Relaxed structures: Pnnm FeSe2(101) on R3m BaTiO3(11-20)

2 cells of FeSe2(101) on 3 of BaTiO3(11-20), with [010] along [1-102]; the film is strained by +0.7% and −1.4% in the plane and +0.2% along its normal. The learned potential PET-MAD placed the film on the substrate, for up to three pairs of terminations. DFT then relaxed up to 6 Å on each side of the interface, with the rest of the substrate held and the rest of the film rigid, and the same atoms of each slab alone.

The interface (21 Ba, 32 Fe, 63 O, 64 Se and 21 Ti atoms), relaxed in r2SCAN+rVV10:
201
Lattice="0.0153 5.6645 0 -12.0047 0 0 0 0 56" pbc="T T F"
O -10.03 4.232 6.955
O -6.028 4.232 6.955
O -2.026 4.232 6.955
Ba -8.007 5.642 7.987
Ba -4.006 5.642 7.987
Ba -0.004 5.642 7.987
O -8.044 2.667 8.13
O -4.043 2.667 8.13
O -0.041 2.667 8.13
Ti -10 3.031 8.21
Ti -5.999 3.031 8.21
Ti -1.997 3.031 8.21
O -10.047 1.244 9.47
O -6.046 1.244 9.47
O -2.044 1.244 9.47
O -10.034 4.158 9.621
O -6.033 4.158 9.621
O -2.031 4.158 9.621
Ti -9.947 0.079 10.928
Ti -5.945 0.079 10.928
Ti -1.943 0.079 10.928
O -8.064 5.612 10.932
O -4.062 5.612 10.932
O -0.061 5.612 10.932
Ba -7.998 2.823 10.985
Ba -3.997 2.823 10.985
Ba 0.005 2.823 10.985
O -10.043 1.338 12.35
O -6.042 1.338 12.35
O -2.04 1.338 12.35
O -10.036 4.17 12.385
O -6.034 4.17 12.385
O -2.032 4.17 12.385
O -8.064 2.771 13.78
O -4.062 2.771 13.78
O -0.06 2.771 13.78
Ti -9.958 2.886 13.78
Ti -5.956 2.886 13.78
Ti -1.955 2.886 13.78
Ba -7.99 5.661 13.78
Ba -3.989 5.661 13.78
Ba 0.013 5.661 13.78
O -10.043 1.338 15.211
O -6.042 1.338 15.211
O -2.04 1.338 15.211
O -10.036 4.17 15.176
O -6.034 4.17 15.176
O -2.032 4.17 15.176
Ti -9.966 0.054 16.607
Ti -5.964 0.054 16.607
Ti -1.962 0.054 16.607
Ba -7.998 2.829 16.607
Ba -3.997 2.829 16.607
Ba 0.005 2.829 16.607
O -8.056 5.604 16.607
O -4.054 5.604 16.607
O -0.053 5.604 16.607
O -10.043 1.338 18.003
O -6.042 1.338 18.003
O -2.04 1.338 18.003
O -10.036 4.17 18.038
O -6.034 4.17 18.038
O -2.032 4.17 18.038
O -8.064 2.771 19.434
O -4.062 2.771 19.434
O -0.06 2.771 19.434
Ti -9.958 2.886 19.434
Ti -5.956 2.886 19.434
Ti -1.955 2.886 19.434
Ba -7.99 5.661 19.434
Ba -3.989 5.661 19.434
Ba 0.013 5.661 19.434
O -10.039 4.16 20.825
O -6.03 4.182 20.84
O -2.03 4.165 20.823
O -6.04 1.345 20.855
O -2.039 1.349 20.893
O -10.047 1.35 20.878
Ba -8.026 2.826 22.233
Ba -3.99 2.811 22.223
O -8.069 5.607 22.246
Ti -5.939 5.645 22.232
O -0.051 5.618 22.242
Ti -9.965 0.079 22.268
Ti -1.949 0.07 22.279
Ba 0.006 2.833 22.29
O -4.052 5.601 22.256
O -6.03 1.336 23.623
O -10.034 1.294 23.703
O -2.018 1.273 23.74
O -10.065 4.221 23.711
O -1.963 4.215 23.682
O -6.045 4.297 23.716
O -4.006 2.789 24.84
O -8.011 2.728 24.893
Ti -6.058 2.687 24.93
Ba -0.004 0.012 25.064
Ti -9.993 2.995 25.106
Ti -2.11 2.986 25.058
Ba -4.086 5.599 25.076
Ba -8.018 5.652 25.06
O -11.974 2.725 25.189
O -5.918 1.916 26.483
O -9.614 4.029 26.484
O -2.322 3.999 26.476
Se -6.435 5.091 27.764
Se -9.574 0.963 27.856
Se -3.357 0.965 27.856
Se -0.427 5.274 28.068
Fe -5.63 1.563 28.37
Fe -8.733 4.483 28.368
Fe -2.565 4.512 28.439
Fe -11.63 1.648 28.655
Se -7.834 2.365 28.933
Se -4.797 3.696 28.945
Se -1.792 2.415 29.064
Se -10.814 3.749 29.104
Se -5.606 0.891 30.615
Se -8.577 5.202 30.625
Se -2.609 5.208 30.67
Se -11.599 0.908 30.771
Fe -7.769 1.635 31.242
Fe -1.76 1.638 31.3
Fe -10.741 4.476 31.313
Fe -4.761 4.462 31.253
Se -9.919 2.385 31.909
Se -3.956 2.364 31.874
Se -6.934 3.73 31.858
Se -0.938 3.739 31.898
Se -7.745 0.903 33.525
Se -1.743 0.903 33.525
Se -10.731 5.205 33.523
Se -4.729 5.205 33.523
Fe -9.923 1.639 34.137
Fe -3.921 1.639 34.137
Fe -6.91 4.471 34.136
Fe -0.907 4.471 34.136
Se -9.092 3.738 34.747
Se -3.09 3.738 34.747
Se -6.096 2.377 34.75
Se -0.093 2.377 34.75
Se -9.901 0.903 36.391
Se -3.899 0.903 36.391
Se -6.885 5.205 36.388
Se -0.882 5.205 36.388
Fe -6.077 1.639 37.003
Fe -0.075 1.639 37.003
Fe -9.066 4.471 37.001
Fe -3.063 4.471 37.001
Se -8.252 2.377 37.616
Se -2.249 2.377 37.616
Se -11.248 3.738 37.612
Se -5.246 3.738 37.612
Se -6.055 0.903 39.256
Se -0.052 0.903 39.256
Se -9.041 5.205 39.254
Se -3.038 5.205 39.254
Fe -8.233 1.639 39.869
Fe -2.231 1.639 39.869
Fe -11.222 4.471 39.867
Fe -5.22 4.471 39.867
Se -10.408 2.377 40.482
Se -4.405 2.377 40.482
Se -7.402 3.738 40.478
Se -1.4 3.738 40.478
Se -8.211 0.903 42.122
Se -2.209 0.903 42.122
Se -11.197 5.205 42.12
Se -5.194 5.205 42.12
Fe -10.389 1.639 42.734
Fe -4.387 1.639 42.734
Fe -7.376 4.471 42.733
Fe -1.373 4.471 42.733
Se -6.561 2.377 43.347
Se -0.559 2.377 43.347
Se -9.558 3.738 43.344
Se -3.556 3.738 43.344
Se -10.363 0.897 44.98
Se -4.361 0.897 44.98
Se -7.35 5.217 44.979
Se -1.348 5.217 44.979
Fe -6.536 1.642 45.595
Fe -0.533 1.642 45.595
Fe -9.527 4.472 45.595
Fe -3.525 4.472 45.595
Se -8.687 2.386 46.158
Se -2.684 2.386 46.158
Se -11.684 3.727 46.158
Se -5.681 3.727 46.158
Se -6.395 0.892 47.906
Se -0.393 0.892 47.906
Se -9.386 5.223 47.902
Se -3.384 5.223 47.902
Fe -8.606 1.715 48.285
Fe -2.604 1.715 48.285
Fe -11.6 4.396 48.286
Fe -5.598 4.396 48.286
Se -10.736 2.383 49.016
Se -4.734 2.383 49.016
Se -7.735 3.732 49.012
Se -1.732 3.732 49.012

The strained slab of Pnnm FeSe2(101) alone (32 Fe and 64 Se atoms), relaxed in r2SCAN+rVV10:
96
Lattice="0.0153 5.6645 0 -12.0047 0 0 0 0 34.56" pbc="T T F"
Se -9.594 0.932 6.705
Se -3.592 0.932 6.705
Se -6.581 5.271 6.707
Se -0.579 5.271 6.707
Fe -11.686 1.615 7.419
Fe -5.684 1.615 7.419
Fe -8.676 4.588 7.419
Fe -2.674 4.588 7.419
Se -7.891 2.437 7.81
Se -1.889 2.437 7.81
Se -10.888 3.765 7.809
Se -4.886 3.765 7.809
Se -11.646 0.933 9.544
Se -5.643 0.933 9.544
Se -8.633 5.268 9.544
Se -2.63 5.268 9.544
Fe -7.78 1.68 10.126
Fe -1.777 1.68 10.126
Fe -10.772 4.52 10.124
Fe -4.769 4.52 10.124
Se -9.959 2.427 10.732
Se -3.957 2.427 10.732
Se -6.953 3.772 10.73
Se -0.951 3.772 10.73
Se -7.76 0.948 12.369
Se -1.757 0.948 12.369
Se -10.745 5.25 12.367
Se -4.743 5.25 12.367
Fe -9.938 1.684 12.982
Fe -3.935 1.684 12.982
Fe -6.924 4.516 12.98
Fe -0.922 4.516 12.98
Se -6.11 2.422 13.595
Se -0.108 2.422 13.595
Se -9.107 3.783 13.591
Se -3.105 3.783 13.591
Se -9.916 0.948 15.235
Se -3.913 0.948 15.235
Se -6.899 5.25 15.233
Se -0.897 5.25 15.233
Fe -6.091 1.684 15.847
Fe -0.089 1.684 15.847
Fe -9.081 4.516 15.846
Fe -3.078 4.516 15.846
Se -8.266 2.422 16.46
Se -2.264 2.422 16.46
Se -11.263 3.783 16.457
Se -5.261 3.783 16.457
Se -6.069 0.948 18.101
Se -0.067 0.948 18.101
Se -9.055 5.25 18.099
Se -3.053 5.25 18.099
Fe -8.248 1.684 18.713
Fe -2.245 1.684 18.713
Fe -11.237 4.516 18.712
Fe -5.234 4.516 18.712
Se -10.422 2.422 19.326
Se -4.42 2.422 19.326
Se -7.417 3.783 19.323
Se -1.415 3.783 19.323
Se -8.225 0.948 20.966
Se -2.223 0.948 20.966
Se -11.211 5.25 20.964
Se -5.209 5.25 20.964
Fe -10.404 1.684 21.579
Fe -4.401 1.684 21.579
Fe -7.39 4.516 21.577
Fe -1.388 4.516 21.577
Se -6.576 2.422 22.192
Se -0.574 2.422 22.192
Se -9.573 3.783 22.188
Se -3.571 3.783 22.188
Se -10.378 0.942 23.825
Se -4.375 0.942 23.825
Se -7.365 5.262 23.823
Se -1.362 5.262 23.823
Fe -6.55 1.687 24.44
Fe -0.548 1.687 24.44
Fe -9.541 4.517 24.439
Fe -3.539 4.517 24.439
Se -8.701 2.431 25.002
Se -2.699 2.431 25.002
Se -11.698 3.772 25.003
Se -5.696 3.772 25.003
Se -9.401 5.268 26.746
Se -3.399 5.268 26.746
Se -6.41 0.937 26.75
Se -0.408 0.937 26.75
Fe -8.621 1.76 27.129
Fe -2.619 1.76 27.129
Fe -11.615 4.441 27.13
Fe -5.613 4.441 27.13
Se -10.751 2.428 27.86
Se -4.749 2.428 27.86
Se -7.749 3.777 27.857
Se -1.747 3.777 27.857
